Relaxed point defects in C6H12O (Pc)

Each is one defect in a periodic cell, named by the atoms that it adds and removes. Nearby atoms may have rearranged, and its site needn't be the most stable one. Unless it was free, the lattice is the bulk crystal's, which may come from another functional.

B in place of one C atom (BC47H96O8, charge -1), loosely relaxed in r2SCAN+rVV10:
152
Lattice="2.4278 6.2837 -7.5582 2.4278 -6.2837 -7.5582 -11.876 0 -0.0187" pbc="T T T"
H -7.196 -0.176 -14.102
H -1.262 -0.617 -13.624
H 2.523 -0.724 -13.12
H -3.413 -0.172 -12.602
H -1.447 1.526 -12.59
H -6.917 -1.544 -12.432
O 0.528 -2.045 -12.092
C 2.355 -0.502 -12.057
H -5.507 0.999 -12.075
H -2.175 -2.514 -11.952
H 1.638 0.327 -11.997
H -7.76 0.738 -11.888
C -3.594 0.124 -11.559
C -4.591 1.284 -11.546
C -1.667 1.746 -11.529
C -2.662 2.91 -11.493
C 2.714 -2.911 -11.435
C 1.75 -1.73 -11.402
C -7.216 -1.309 -11.399
C -8.202 -0.139 -11.398
H -4.026 -0.756 -11.065
H -1.539 -0.321 -10.978
H -6.304 -1.029 -10.858
C -2.268 0.495 -10.903
O -0.436 2.098 -10.917
H 2.277 2.469 -10.938
H -7.146 -3.4 -10.824
C -7.843 -2.553 -10.771
H -7.128 2.902 -10.803
H -4.884 1.507 -10.509
H -2.815 -3.145 -10.434
H 1.507 -1.48 -10.355
H -8.405 0.16 -10.36
H -2.837 3.159 -10.436
H -0.539 -4.204 -9.942
H -2.406 0.702 -9.832
H -0.56 2.119 -9.828
H -8.026 -2.364 -9.702
H -8.039 3.904 -9.683
H -4.986 -2.336 -9.473
H -5.025 3.932 -9.45
H 1.424 0.603 -9.383
H -2.602 -1.524 -8.784
H -4.558 0.192 -8.821
H -2.728 4.878 -8.846
H 1.705 -3.135 -8.699
H 1.81 3.235 -8.686
H -8.115 -4.783 -8.615
H -8.093 1.515 -8.645
O -0.734 2.076 -8.468
H -5.895 -3.337 -8.351
C -5.175 -2.51 -8.402
C -5.198 3.767 -8.376
O -0.682 -4.242 -8.287
H -6.681 -0.949 -8.314
H 0.546 -0.468 -8.296
C 1.212 0.41 -8.316
H -5.882 2.913 -8.302
H -6.763 5.26 -8.311
H -3.421 -3.786 -8.189
H -3.377 2.584 -8.158
H -8.837 -0.788 -8.063
H -1.064 2.911 -8.085
H -8.99 5.515 -8.062
H -1.062 -3.432 -7.837
C -5.771 -1.249 -7.783
C -4.758 -0.102 -7.781
C -2.916 4.655 -7.784
C -5.842 5.014 -7.772
C -3.868 -2.901 -7.72
C -2.865 -1.745 -7.737
B 0.504 1.708 -7.655
C -3.861 3.457 -7.705
C -9.419 -6.165 -7.582
C -8.426 -5.003 -7.583
C 0.539 -4.557 -7.604
C 1.517 -3.388 -7.645
C -9.347 0.085 -7.624
C -8.383 1.276 -7.609
C 1.577 2.934 -7.65
H -5.346 -5.49 -7.305
H -5.186 0.782 -7.294
H -2.851 -5.848 -7.207
H 1.06 -2.5 -7.191
H -2.699 0.319 -7.177
H 1.162 3.832 -7.166
O -1.642 4.367 -7.226
O -1.64 -2.129 -7.109
C -3.442 -0.486 -7.111
H -7.457 1.001 -7.084
C -3.551 5.877 -7.137
H -7.521 -5.284 -7.033
C -9.046 -3.745 -6.973
H -8.347 -2.901 -7.028
C -8.997 2.526 -6.975
H -8.245 3.333 -6.966
H -4.058 -3.16 -6.668
H -6.073 -1.472 -6.748
H -6.138 4.795 -6.735
H 0.299 -4.787 -6.551
H -9.566 -0.19 -6.58
H -4.02 3.217 -6.643
H 0.176 1.462 -6.485
H -1.737 4.256 -6.248
H -1.767 -2.151 -6.11
H -3.607 -0.693 -6.043
H -9.238 -3.917 -5.903
H -9.216 2.307 -5.916
H -6.23 -3.918 -5.678
H -6.211 2.365 -5.683
H 0.05 -0.721 -5.535
H -5.851 -0.181 -5.05
H -3.862 1.489 -5.032
H 0.479 -3.192 -4.912
H 0.457 3.084 -4.924
H -9.362 -1.507 -4.848
C -6.41 -3.742 -4.607
H -7.121 -2.908 -4.551
C -6.388 2.537 -4.611
H -7.088 3.381 -4.555
O -1.911 -2.118 -4.504
C -0.12 -0.534 -4.466
H -7.933 1.02 -4.543
H -4.64 -2.488 -4.4
H -0.845 0.287 -4.412
H -10.265 0.734 -4.345
H -2.258 3.416 -4.113
H -2.299 -2.945 -4.04
C -6.038 0.116 -4.009
C -7.02 1.288 -4.001
C -4.099 1.709 -3.979
C 0.294 -2.935 -3.858
C -5.067 2.89 -3.934
C -0.698 -1.777 -3.819
C -9.671 -1.289 -3.815
C 1.197 -0.138 -3.805
H -6.481 -0.76 -3.519
H -3.992 -0.36 -3.41
O -2.847 2.04 -3.373
H -0.179 2.506 -3.391
H -8.764 -0.993 -3.272
C -4.709 0.468 -3.347
C -10.27 -2.549 -3.194
H -7.319 1.511 -2.965
H -0.944 -1.559 -2.765
H -10.867 0.175 -2.786
H -4.863 0.68 -2.278
H -1.116 0.697 -1.751
H -7.138 0.22 -1.28
C -1.287 0.487 -0.685
H -2.004 -0.341 -0.625
C -7.315 -0.074 -0.236

B in place of one C atom (BC47H96O8, charge +1), loosely relaxed in r2SCAN+rVV10:
152
Lattice="2.4278 6.2837 -7.5582 2.4278 -6.2837 -7.5582 -11.876 0 -0.0187" pbc="T T T"
H -0.266 0.21 -14.59
H -7.139 -0.101 -14.146
H -1.266 -0.799 -13.531
H 2.474 -0.829 -13.094
H -3.53 -0.141 -12.713
H -1.507 1.535 -12.702
H -6.893 -1.565 -12.408
H -5.602 1.038 -12.112
O 0.525 -2.251 -11.964
C 2.324 -0.613 -12.027
H 1.578 0.191 -11.964
H -2.176 -2.515 -11.941
H -7.829 0.683 -11.927
C -3.69 0.135 -11.661
C -1.766 1.741 -11.654
C -4.67 1.305 -11.601
C -2.728 2.916 -11.575
C 2.784 -3.008 -11.366
C 1.785 -1.864 -11.355
C -7.207 -1.328 -11.38
C 3.647 -0.193 -11.384
H -4.112 -0.751 -11.171
H -1.632 -0.332 -11.098
C -2.352 0.493 -11.018
O -0.506 2.089 -11.029
H 2.236 2.506 -10.996
H -7.059 -3.405 -10.761
H -6.307 -1.003 -10.847
H -7.161 2.884 -10.794
C -7.782 -2.581 -10.726
H -4.934 1.508 -10.552
H -2.875 3.16 -10.511
H -2.782 -3.14 -10.403
H -8.408 0.131 -10.367
H 1.524 -1.633 -10.315
H -0.712 2.27 -10.094
H -0.478 -4.137 -9.859
H -2.506 0.695 -9.948
H -7.964 -2.378 -9.659
H -8.065 3.92 -9.697
H -5.034 -2.397 -9.462
H -4.947 3.961 -9.508
H 1.43 0.249 -9.424
H -2.705 -1.444 -8.904
H -4.716 0.163 -8.834
H -8.485 1.583 -8.831
H -2.569 4.686 -8.693
H -8.077 -4.681 -8.641
H 1.761 -3.016 -8.649
C -5.193 3.78 -8.451
O -0.599 -4.132 -8.394
C -5.171 -2.576 -8.385
C 1.139 0.138 -8.368
H -5.936 2.973 -8.443
H -6.634 5.397 -8.414
H -5.839 -3.442 -8.299
H -6.748 -1.096 -8.255
H 0.672 -0.855 -8.283
H 1.478 3.337 -8.342
H -3.349 -3.761 -8.237
B -0.027 1.086 -8.194
O -1.014 1.799 -8.2
H -3.503 2.443 -8.175
H -8.919 5.599 -8.115
H -0.996 -3.308 -7.97
C -3.813 -2.89 -7.757
C -2.888 -1.681 -7.845
C -4.863 -0.143 -7.787
C -8.523 1.378 -7.751
C -5.769 5.051 -7.834
C 0.587 -4.494 -7.656
C -5.808 -1.343 -7.746
C -3.936 3.335 -7.709
C -2.899 4.451 -7.668
C -9.361 -6.093 -7.628
C -8.374 -4.931 -7.611
C 1.566 -3.328 -7.612
H -8.952 -0.728 -7.64
C 2.388 0.214 -7.463
H -7.515 1.044 -7.474
H -5.134 -5.518 -7.269
O -1.584 -1.975 -7.299
H -5.307 0.72 -7.275
H -1.406 3.202 -7.331
C 1.671 3.233 -7.266
H -8.059 3.417 -7.265
C -3.509 -0.473 -7.163
H -2.823 0.378 -7.234
H -7.46 -5.227 -7.083
H 1.095 -2.482 -7.096
C -8.997 -3.704 -6.955
H -8.303 -2.856 -6.979
C -8.824 2.673 -7.004
C -3.459 5.705 -7.025
O -1.732 4.037 -6.923
H 0.905 2.583 -6.834
H 1.52 4.211 -6.808
H -6.14 4.823 -6.823
H -3.942 -3.142 -6.693
H -6.064 -1.573 -6.701
H -4.19 3.069 -6.672
H 0.275 -4.748 -6.629
H -9.786 0.218 -6.427
H -1.677 -2.038 -6.306
H -3.628 -0.709 -6.095
H -9.187 -3.916 -5.892
H -8.721 2.5 -5.925
H -6.352 -3.867 -5.734
H 0.148 -0.702 -5.575
H -6.212 2.343 -5.635
H -1.831 3.996 -5.44
H -5.808 -0.192 -5
H -3.818 1.497 -5.014
H 0.499 -3.173 -4.944
H -9.334 -1.528 -4.847
H 0.535 2.976 -4.848
C -6.499 -3.715 -4.655
O -1.867 -2.041 -4.656
H -7.192 -2.871 -4.554
C -6.372 2.519 -4.561
H -4.709 -2.486 -4.492
C -0.05 -0.491 -4.513
H -0.772 0.336 -4.476
H -7.069 3.363 -4.488
H -7.892 0.981 -4.436
H -10.17 0.752 -4.281
H -2.274 -2.847 -4.248
C -5.977 0.104 -3.955
C -4.074 1.717 -3.968
C 0.29 -2.905 -3.898
C -0.683 -1.73 -3.902
C -6.968 1.268 -3.919
C -5.046 2.888 -3.902
H -2.358 3.029 -3.863
C -9.646 -1.305 -3.815
C -10.625 -0.132 -3.817
H -6.398 -0.774 -3.452
H -3.917 -0.347 -3.403
H -8.738 -1.033 -3.264
C -4.641 0.474 -3.31
O -2.806 2.071 -3.34
H -0.071 2.408 -3.292
C -10.284 -2.551 -3.203
H -0.977 -1.501 -2.863
H -7.246 1.492 -2.879
H -10.845 0.149 -2.778
H -4.777 0.675 -2.238
H -1.033 0.783 -1.803
H -6.881 0.185 -1.22
H -1.944 -0.267 -0.71
C -1.224 0.562 -0.742
C -7.147 -0.123 -0.2

B in place of one C atom (BC47H96O8, atomic moments summing to 0.6 μB), loosely relaxed in r2SCAN+rVV10:
152
Lattice="2.4278 6.2837 -7.5582 2.4278 -6.2837 -7.5582 -11.876 0 -0.0187" pbc="T T T"
H -7.178 -0.165 -14.109
H -1.228 -0.677 -13.614
H 2.525 -0.736 -13.114
H -3.452 -0.188 -12.62
H -1.48 1.488 -12.634
H -6.91 -1.53 -12.405
O 0.538 -2.079 -12.093
C 2.351 -0.514 -12.05
H -5.529 1.008 -12.091
H -2.177 -2.519 -11.958
H 1.626 0.309 -12.006
H -7.774 0.744 -11.891
C -3.63 0.109 -11.577
C -4.61 1.283 -11.56
C -1.697 1.711 -11.579
C -2.667 2.888 -11.514
C 2.731 -2.911 -11.41
C 1.748 -1.746 -11.397
C -7.219 -1.294 -11.375
C -8.21 -0.13 -11.394
H -4.064 -0.766 -11.079
H -1.578 -0.35 -10.999
O -0.431 2.041 -10.993
H 2.273 2.488 -10.955
C -2.298 0.475 -10.929
H -7.128 -3.383 -10.784
H -6.31 -1.001 -10.836
H -7.128 2.908 -10.812
C -7.832 -2.541 -10.742
H -4.903 1.505 -10.522
H -2.832 3.136 -10.454
H -2.807 -3.146 -10.433
H 1.494 -1.497 -10.353
H -8.417 0.175 -10.358
H -0.556 2.119 -10.006
H -0.526 -4.199 -9.95
H -2.442 0.691 -9.86
H -8.021 -2.349 -9.675
H -8.019 3.925 -9.687
H -4.989 -2.351 -9.474
H -5.028 3.925 -9.461
H 1.342 0.651 -9.365
H -2.637 -1.498 -8.816
H -4.597 0.195 -8.827
H -2.669 4.792 -8.817
H 1.707 -3.121 -8.7
H 1.784 3.237 -8.687
H -8.114 -4.762 -8.623
H -8.111 1.514 -8.642
C -5.174 -2.523 -8.402
O -0.7 2.173 -8.377
C -5.204 3.757 -8.387
O -0.67 -4.232 -8.302
H -5.882 -3.36 -8.346
H -6.694 -0.981 -8.326
H 0.509 -0.452 -8.29
C 1.164 0.439 -8.299
H -5.903 2.913 -8.322
H -6.736 5.288 -8.302
H -3.404 -3.776 -8.189
H -3.427 2.516 -8.185
H -8.923 -0.765 -8.063
H -8.967 5.541 -8.08
H -1.049 -3.415 -7.867
H -1.128 2.936 -7.879
C -2.875 -1.721 -7.765
C -5.784 -1.267 -7.786
C -4.792 -0.104 -7.788
C -2.907 4.575 -7.764
C -5.82 5.009 -7.769
C -3.857 -2.893 -7.723
C -3.881 3.397 -7.716
C -9.409 -6.15 -7.59
C -8.421 -4.984 -7.59
C 0.545 -4.546 -7.61
C 1.521 -3.374 -7.646
C -9.404 0.111 -7.606
C -8.406 1.275 -7.61
B 0.321 1.595 -7.638
C 1.731 3.113 -7.608
H -5.269 -5.513 -7.292
H -5.225 0.773 -7.292
H -2.784 -5.93 -7.198
H 1.058 -2.494 -7.184
O -1.623 -2.073 -7.164
H -2.747 0.337 -7.176
O -1.655 4.227 -7.159
C -3.474 -0.483 -7.12
H -7.492 0.962 -7.089
H 1.142 3.86 -7.084
C -3.507 5.813 -7.126
H -7.513 -5.267 -7.046
C -9.041 -3.731 -6.976
H -8.342 -2.888 -7.03
C -8.949 2.542 -6.948
H -8.151 3.309 -6.943
H -6.09 -1.491 -6.752
H -4.039 -3.144 -6.668
H -4.055 3.146 -6.659
H -6.111 4.788 -6.731
H 0.299 -4.776 -6.558
H -9.618 -0.171 -6.566
H 0.229 1.662 -6.434
H -1.742 -2.108 -6.172
H -1.768 4.179 -6.165
H -3.632 -0.7 -6.053
H -9.23 -3.905 -5.905
H -9.177 2.351 -5.889
H -6.252 -3.917 -5.695
H -6.208 2.353 -5.677
H 0.07 -0.713 -5.54
H -5.846 -0.19 -5.042
H -3.858 1.485 -5.038
H 0.482 -3.169 -4.916
H -9.353 -1.507 -4.857
H 0.487 3.086 -4.897
C -6.425 -3.746 -4.621
H -7.124 -2.903 -4.554
C -6.386 2.529 -4.605
O -1.896 -2.076 -4.534
C -0.098 -0.506 -4.473
H -7.928 1.006 -4.518
H -7.084 3.374 -4.543
H -4.641 -2.513 -4.423
H -0.825 0.313 -4.416
H -10.233 0.75 -4.324
H -2.273 -2.902 -4.116
H -2.259 3.386 -4.098
C -6.027 0.109 -4
C -7.01 1.28 -3.985
C -4.092 1.705 -3.985
C 0.297 -2.911 -3.863
C -5.062 2.885 -3.932
C -0.691 -1.749 -3.832
C -9.656 -1.283 -3.823
C 1.219 -0.128 -3.803
H -6.465 -0.766 -3.504
H -3.979 -0.357 -3.412
O -2.836 2.043 -3.382
H -0.158 2.501 -3.37
H -8.746 -0.995 -3.284
C -4.697 0.469 -3.341
C -10.264 -2.539 -3.199
H -7.302 1.506 -2.949
H -0.947 -1.52 -2.782
H -10.848 0.176 -2.782
H -4.846 0.68 -2.271
H -1.111 0.708 -1.757
H -7.077 0.19 -1.271
C -1.28 0.499 -0.691
H -2.002 -0.326 -0.632
C -7.26 -0.106 -0.228

N in place of one O atom (C48H96NO7, charge -1), loosely relaxed in r2SCAN+rVV10:
152
Lattice="2.4278 6.2837 -7.5582 2.4278 -6.2837 -7.5582 -11.876 0 -0.0187" pbc="T T T"
H -7.332 -0.152 -14.133
H -1.237 -0.671 -13.624
H 2.428 -0.697 -13.088
H -3.555 -0.191 -12.656
H -1.537 1.406 -12.702
H -6.961 -1.441 -12.389
H -5.579 1.076 -12.063
H -2.176 -2.533 -11.964
O 0.491 -2.101 -12.031
C 2.262 -0.483 -12.022
H 1.518 0.32 -11.953
H -7.886 0.803 -11.882
H 0.122 -2.919 -11.551
C -3.697 0.102 -11.606
C -4.635 1.309 -11.556
C -1.688 1.625 -11.632
C -2.63 2.832 -11.532
C 2.707 -2.879 -11.391
C 1.701 -1.731 -11.365
C -7.275 -1.214 -11.359
C 3.576 -0.079 -11.358
H -0.015 2.732 -11.403
H -4.155 -0.761 -11.107
H -1.655 -0.449 -11.076
H 2.201 2.587 -11.09
C -2.336 0.406 -10.986
N -0.375 1.851 -11.035
H -7.136 -3.301 -10.781
H -6.375 -0.903 -10.817
H -7.196 2.925 -10.818
C -7.861 -2.478 -10.733
H -2.843 -3.147 -10.455
H -4.886 1.533 -10.508
H -2.765 3.072 -10.466
H 1.457 -1.495 -10.314
H -8.502 0.231 -10.342
H -0.49 1.96 -10.023
H -2.445 0.609 -9.909
H -0.556 -4.104 -9.758
H -8.05 -2.3 -9.663
H -8.113 3.948 -9.721
H -4.998 -2.396 -9.487
H -4.965 3.886 -9.474
H 1.234 0.659 -9.206
H -2.633 -1.553 -8.907
H -4.583 0.14 -8.865
H -2.606 4.762 -8.791
H 1.738 -3.085 -8.722
H -8.159 1.542 -8.719
H 1.601 3.105 -8.718
H -8.146 -4.801 -8.596
O -0.698 -4.065 -8.374
C -5.152 -2.572 -8.411
C -5.159 3.717 -8.404
H -5.864 -3.405 -8.335
H -6.67 -1.026 -8.283
H -5.854 2.869 -8.35
H -6.713 5.231 -8.345
H -3.377 -3.822 -8.23
H -3.372 2.496 -8.158
H -8.911 -0.726 -8.066
C 1.161 0.467 -8.126
H -9.097 5.531 -8.086
H 0.465 -0.372 -7.999
O -0.715 1.933 -8.015
C -3.819 -2.935 -7.761
C -2.819 -1.781 -7.84
C -5.74 -1.311 -7.776
C -4.741 -0.154 -7.817
C -5.796 4.969 -7.803
C 0.469 -4.463 -7.692
C 1.511 -3.336 -7.675
H -1.183 -3.007 -7.749
C -8.39 1.343 -7.662
C -3.844 3.376 -7.705
C -2.875 4.556 -7.744
C 2.355 -6.144 -7.589
C -8.489 -5.017 -7.572
C -9.341 0.149 -7.564
H -1.058 2.789 -7.649
C 1.503 2.9 -7.642
C 0.574 1.701 -7.466
H -5.271 -5.542 -7.341
H -2.675 0.289 -7.28
H -5.158 0.727 -7.313
H -2.786 -5.932 -7.207
H 1.068 -2.442 -7.225
O -1.591 -2.117 -7.216
C -3.4 -0.529 -7.188
H -7.437 1.106 -7.173
H -8.328 3.457 -7.175
H 1.053 3.791 -7.187
C -9.005 2.602 -7.051
O -1.645 4.238 -7.087
C -3.498 5.804 -7.136
H -7.604 -5.335 -7.006
C -9.082 -3.743 -6.972
H -8.345 -2.929 -7.002
H -6.094 4.752 -6.767
H -3.97 -3.18 -6.7
H -6.005 -1.532 -6.731
H -4.036 3.128 -6.651
H 0.207 -4.692 -6.638
H -9.449 -0.13 -6.506
H 0.479 1.503 -6.383
H -3.53 -0.724 -6.114
H -1.799 4.197 -6.098
H -9.12 2.458 -5.965
H -9.305 -3.916 -5.909
H -6.265 -3.914 -5.699
H -6.13 2.292 -5.718
H -1.698 -2.021 -5.641
H 0.194 -0.571 -5.583
H 0.504 -3.064 -5.003
H -5.705 -0.233 -5.03
H -3.762 1.485 -4.971
H 0.467 3.149 -4.886
H -9.291 -1.47 -4.814
O -1.89 -1.913 -4.658
C -6.347 2.477 -4.655
C -6.41 -3.741 -4.621
H -7.839 0.907 -4.604
H -7.068 3.304 -4.626
H -7.081 -2.875 -4.539
C -0.009 -0.382 -4.519
H -0.714 0.458 -4.472
H -4.573 -2.581 -4.433
H -10.102 0.814 -4.256
C 0.274 -2.819 -3.956
C -0.688 -1.628 -3.96
C -5.937 0.071 -3.999
C -6.95 1.215 -4.04
C -4.036 1.725 -3.929
C -5.056 2.866 -3.94
C -9.628 -1.255 -3.789
C -10.584 -0.063 -3.805
H -6.372 -0.812 -3.513
H -0.158 2.517 -3.362
H -3.904 -0.337 -3.342
C -4.641 0.475 -3.297
O -2.841 2.111 -3.267
C -10.308 -2.501 -3.226
H -8.731 -1.01 -3.208
H -7.29 1.446 -3.019
H -0.989 -1.422 -2.919
H -10.819 0.217 -2.768
H -4.827 0.689 -2.234
H -1.155 0.751 -1.805
H -7.053 0.148 -1.303
H -2.107 -0.25 -0.706
C -1.36 0.553 -0.743
C -7.249 -0.137 -0.26

N in place of one O atom (C48H96NO7, charge +1), loosely relaxed in r2SCAN+rVV10:
152
Lattice="2.4278 6.2837 -7.5582 2.4278 -6.2837 -7.5582 -11.876 0 -0.0187" pbc="T T T"
H -0.239 0.262 -14.638
H -7.189 -0.189 -14.189
H -1.187 -0.753 -13.54
H 2.49 -0.667 -13.026
H -3.312 -0.207 -12.563
H -6.916 -1.507 -12.468
H -1.311 1.514 -12.501
H -5.452 0.939 -12.145
H -2.187 -2.508 -11.982
O 0.513 -1.999 -11.916
C 2.374 -0.484 -11.947
H 1.662 0.347 -11.844
H -7.727 0.749 -11.83
C -4.56 1.256 -11.593
H 0.146 -2.842 -11.507
C -3.549 0.113 -11.537
C -1.662 1.766 -11.49
C -2.658 2.915 -11.544
C 2.743 -2.909 -11.434
C -7.182 -1.316 -11.417
C 1.786 -1.73 -11.311
C -8.151 -0.137 -11.343
H -3.977 -0.763 -11.036
H 2.267 2.552 -10.967
H -7.091 -3.43 -10.923
H -6.248 -1.061 -10.902
C -7.783 -2.586 -10.816
H -1.518 -0.276 -10.836
C -2.258 0.534 -10.835
O -0.456 2.184 -10.788
H -7.13 2.929 -10.775
H -4.892 1.503 -10.573
H -2.835 -3.124 -10.459
H -2.879 3.215 -10.506
H -8.296 0.131 -10.286
H 1.622 -1.537 -10.24
H -0.549 -4.165 -9.925
H -0.749 2.568 -9.941
H -2.482 0.784 -9.784
H -7.926 -2.443 -9.734
H -8.023 3.973 -9.675
H -5.048 -2.421 -9.455
H -4.857 3.922 -9.477
H 1.197 0.541 -9.351
H -2.762 -1.401 -8.872
H 1.597 3.077 -8.897
H -4.818 0.154 -8.827
H -8.37 1.514 -8.715
H -2.447 4.704 -8.67
H -8.123 -4.7 -8.63
H 1.716 -3.036 -8.612
C -5.193 -2.6 -8.378
H 0.541 -0.791 -8.394
H -5.792 2.889 -8.404
C -5.081 3.725 -8.418
O -0.668 -4.142 -8.271
H -5.837 -3.484 -8.3
H -6.816 -1.168 -8.278
C 1.007 0.191 -8.323
H -6.593 5.274 -8.35
H -3.336 -3.725 -8.21
H -3.332 2.455 -8.17
H -8.984 5.592 -8.197
H -9.008 -0.768 -7.986
H -1.019 -3.302 -7.871
C -2.944 -1.636 -7.814
C -5.878 -1.385 -7.753
C -4.972 -0.156 -7.783
C -0.002 1.107 -7.753
C 1.411 3.104 -7.815
C -5.697 4.974 -7.792
C -3.833 -2.873 -7.732
C -8.638 1.326 -7.665
C -3.795 3.33 -7.692
C 2.454 -6.126 -7.638
C -8.423 -4.97 -7.606
C 0.543 -4.501 -7.592
C 1.533 -3.343 -7.571
C 2.338 0.099 -7.557
C -2.793 4.478 -7.649
H -0.989 0.713 -7.51
N 0.173 2.367 -7.549
H 1.18 4.135 -7.54
H -5.131 -5.558 -7.281
O -1.639 -1.867 -7.252
H -5.447 0.692 -7.275
H -2.973 0.431 -7.19
H -0.66 2.986 -7.228
H -7.512 -5.287 -7.084
H 1.082 -2.488 -7.053
C -3.62 -0.453 -7.141
H -7.7 1.105 -7.141
C -9.241 2.599 -7.081
H -8.494 3.401 -7.12
C -3.404 5.733 -7.043
C -9.028 -3.743 -6.926
H -8.319 -2.906 -6.945
O -1.616 4.097 -6.908
H -6.024 4.74 -6.767
H -3.966 -3.132 -6.671
H -6.143 -1.618 -6.71
H -4.027 3.042 -6.657
H 0.294 -4.78 -6.553
H -9.742 -0.133 -6.524
H -1.732 -1.946 -6.263
H -3.744 -0.688 -6.074
H -9.496 2.461 -6.021
H -9.213 -3.968 -5.865
H -1.788 4.17 -5.912
H -6.181 -3.978 -5.739
H -6.193 2.344 -5.709
H 0.171 -0.695 -5.572
H -5.819 -0.195 -5.042
H -3.838 1.497 -5.026
H 0.52 -3.13 -4.916
H 0.444 3.146 -4.945
H -9.284 -1.508 -4.827
C -6.385 -3.781 -4.676
H -7.1 -2.948 -4.648
O -1.849 -1.99 -4.592
H -7.911 0.992 -4.557
C -6.387 2.53 -4.641
H -7.09 3.372 -4.596
H -4.634 -2.5 -4.479
C -0.019 -0.453 -4.515
H -0.735 0.379 -4.486
H -10.128 0.777 -4.328
H -2.241 -2.789 -4.165
C -6.015 0.113 -4.005
C -7.002 1.28 -4.014
C -4.09 1.728 -3.98
C -5.073 2.896 -3.953
C 0.318 -2.858 -3.871
C -0.645 -1.676 -3.873
C -9.608 -1.265 -3.803
C -10.586 -0.09 -3.837
H -6.454 -0.759 -3.504
H -3.969 -0.331 -3.394
O -2.846 2.076 -3.355
H -0.134 2.487 -3.414
C -4.695 0.492 -3.334
C -10.251 -2.504 -3.183
H -8.707 -0.985 -3.247
H -7.312 1.51 -2.983
H -0.916 -1.42 -2.833
H -10.801 0.226 -2.806
H -4.857 0.706 -2.267
H -1.117 0.836 -1.79
H -6.888 0.14 -1.237
H -2.028 -0.237 -0.725
C -1.289 0.576 -0.735
C -7.121 -0.157 -0.204

N in place of one O atom (C48H96NO7, atomic moments summing to 0.5 μB), loosely relaxed in r2SCAN+rVV10:
152
Lattice="2.4278 6.2837 -7.5582 2.4278 -6.2837 -7.5582 -11.876 0 -0.0187" pbc="T T T"
H -7.179 -0.204 -14.183
H -1.262 -0.653 -13.555
H 2.476 -0.667 -13.053
H -6.935 -1.551 -12.544
H -3.246 -0.174 -12.453
H -1.342 1.525 -12.447
H -2.185 -2.494 -11.951
C 2.384 -0.483 -11.973
H -5.374 0.979 -12.034
O 0.509 -1.968 -11.912
H -7.695 0.717 -11.89
H 1.686 0.356 -11.846
C 2.726 -2.92 -11.477
H 0.148 -2.807 -11.511
C -7.172 -1.354 -11.488
C -4.483 1.29 -11.475
C -8.124 -0.162 -11.393
C -3.474 0.142 -11.425
C -1.584 1.782 -11.404
C -2.576 2.941 -11.406
C 1.796 -1.725 -11.328
H -6.223 -1.116 -10.993
H 2.313 2.538 -11.037
C -7.785 -2.614 -10.88
H -3.908 -0.733 -10.926
H -7.088 2.935 -10.857
H -1.437 -0.261 -10.754
O -0.327 2.164 -10.826
C -2.173 0.553 -10.733
H -4.82 1.531 -10.456
H -2.851 -3.119 -10.442
H -2.781 3.22 -10.362
H 1.656 -1.528 -10.255
H -8.246 0.113 -10.335
H -0.562 -4.168 -9.897
H -7.907 -2.471 -9.795
H -0.387 2.276 -9.836
H -2.368 0.793 -9.675
H -7.981 3.944 -9.728
H -5.051 -2.398 -9.449
H 1.22 0.431 -9.428
H -4.916 3.932 -9.439
H 1.78 3.057 -9.104
H -2.735 -1.448 -8.793
H -4.749 0.154 -8.782
H -8.345 1.503 -8.702
H -2.576 4.822 -8.711
H -8.108 -4.699 -8.604
H 1.714 -3.051 -8.6
C -5.223 -2.586 -8.378
H 0.574 -0.886 -8.449
C 1.021 0.111 -8.39
C -5.126 3.751 -8.374
H -5.895 -3.452 -8.324
H -6.803 -1.106 -8.289
H -5.815 2.897 -8.338
H -6.686 5.253 -8.337
O -0.668 -4.173 -8.244
H -3.4 -3.763 -8.19
H -8.966 5.589 -8.186
H -8.923 -0.8 -8.092
N 0.07 2.383 -8.073
H -3.33 2.544 -8.112
C 1.37 3.067 -8.085
H -1.042 -3.355 -7.812
C -5.882 -1.359 -7.751
C 0.027 1.021 -7.771
H 1.15 4.111 -7.846
C -5.781 4.995 -7.774
C -3.886 -2.906 -7.709
C -2.954 -1.696 -7.743
C -4.938 -0.158 -7.746
C -8.688 1.298 -7.676
C -3.818 3.417 -7.657
C -2.856 4.603 -7.668
C -9.408 -6.133 -7.646
C -8.416 -4.971 -7.583
C 0.552 -4.522 -7.575
C 1.53 -3.354 -7.559
C 2.359 0.017 -7.639
H -0.638 2.949 -7.589
H -0.933 0.642 -7.442
H -5.282 -5.515 -7.288
O -1.682 -1.995 -7.153
H -5.405 0.699 -7.246
C -9.422 2.538 -7.16
H -2.796 -5.894 -7.109
H -7.508 -5.281 -7.052
H 1.075 -2.496 -7.052
C -3.61 -0.498 -7.076
H -2.928 0.36 -7.106
H -7.781 1.142 -7.077
C -3.506 5.838 -7.062
H -8.685 3.345 -7.033
O -1.635 4.295 -6.997
C -9.03 -3.746 -6.909
H -8.33 -2.902 -6.93
H -4.049 -3.181 -6.656
H -6.175 -1.597 -6.718
H -6.103 4.772 -6.745
H -9.716 -0.264 -6.616
H -4.024 3.156 -6.608
H 0.312 -4.806 -6.536
H -1.777 -2.021 -6.159
H -9.85 2.343 -6.169
H -3.765 -0.739 -6.014
H -1.797 4.284 -6.016
H -9.215 -3.969 -5.848
H -6.182 2.363 -5.704
H -6.092 -3.937 -5.608
H 0.13 -0.642 -5.566
H 0.531 -3.083 -4.978
H -5.821 -0.183 -5.036
H -3.842 1.508 -5
H 0.396 3.132 -4.99
H -9.276 -1.467 -4.874
H -7.916 1.013 -4.581
C -6.386 2.544 -4.637
H -7.09 3.386 -4.598
C -6.303 -3.742 -4.546
H -7.021 -2.912 -4.523
O -1.86 -1.987 -4.517
C -0.029 -0.442 -4.498
H -0.745 0.386 -4.433
H -10.141 0.788 -4.358
H -4.552 -2.467 -4.329
H -2.227 -2.796 -4.065
C -6.027 0.127 -4.002
C -7.014 1.294 -4.025
C -4.101 1.737 -3.955
C 0.346 -2.853 -3.919
C -0.624 -1.677 -3.855
C -10.58 -0.078 -3.851
C -5.079 2.909 -3.935
C -9.594 -1.247 -3.843
H -6.472 -0.744 -3.505
H -3.989 -0.324 -3.365
H -0.155 2.484 -3.445
H -9.535 2.816 -3.444
H -8.69 -0.969 -3.29
C -4.713 0.5 -3.318
O -2.859 2.082 -3.327
C -10.216 -2.506 -3.241
H -7.337 1.523 -2.998
H -0.849 -1.452 -2.799
H -10.768 0.235 -2.813
H -4.888 0.717 -2.253
H -1.105 0.831 -1.778
H -7.032 0.191 -1.244
H -2.006 -0.257 -0.716
C -1.276 0.562 -0.726
C -7.245 -0.103 -0.206
